Relaxed crystal structures

CsMoTeO6 (Imma), relaxed in PBE:
{"group": "Imma", "cell": {"a": 7.397, "b": 7.491, "c": 10.521}, "sites": [["Cs", "4e", 0, 0.25, 0.6226], ["Te", "4a", 0, 0, 0], ["Mo", "4c", 0.25, 0.25, 0.25], ["O", "4e", 0, 0.25, 0.9285], ["O", "4e", 0, 0.25, 0.3028], ["O", "16j", 0.1968, 0.0646, 0.1286]]}

Cs2TeO4 (P-3m1), relaxed in PBE:
{"group": "P-3m1", "cell": {"a": 6.888, "c": 8.868}, "sites": [["Cs", "1a", 0, 0, 0], ["Cs", "1b", 0, 0, 0.5], ["Cs", "2d", "1/3", "2/3", 0.8172], ["Te", "2d", "1/3", "2/3", 0.2936], ["O", "2d", "1/3", "2/3", 0.5003], ["O", "6i", 0.1885, 0.8115, 0.2188]]}

Sc2TeO6 (P42/mnm), relaxed in PBE:
{"group": "P4_2/mnm", "cell": {"a": 4.788, "c": 9.535}, "sites": [["Te", "2a", 0, 0, 0], ["Sc", "4e", 0, 0, 0.3353], ["O", "4f", 0.2906, 0.2906, 0], ["O", "8j", 0.3117, 0.3117, 0.3452]]}

HfOTe (P4/nmm), relaxed in PBE:
{"group": "P4/nmm", "origin": 2, "cell": {"a": 3.643, "c": 9.763}, "sites": [["O", "2a", 0.75, 0.25, 0], ["Hf", "2c", 0.25, 0.25, 0.1233], ["Te", "2c", 0.25, 0.25, 0.7056]]}
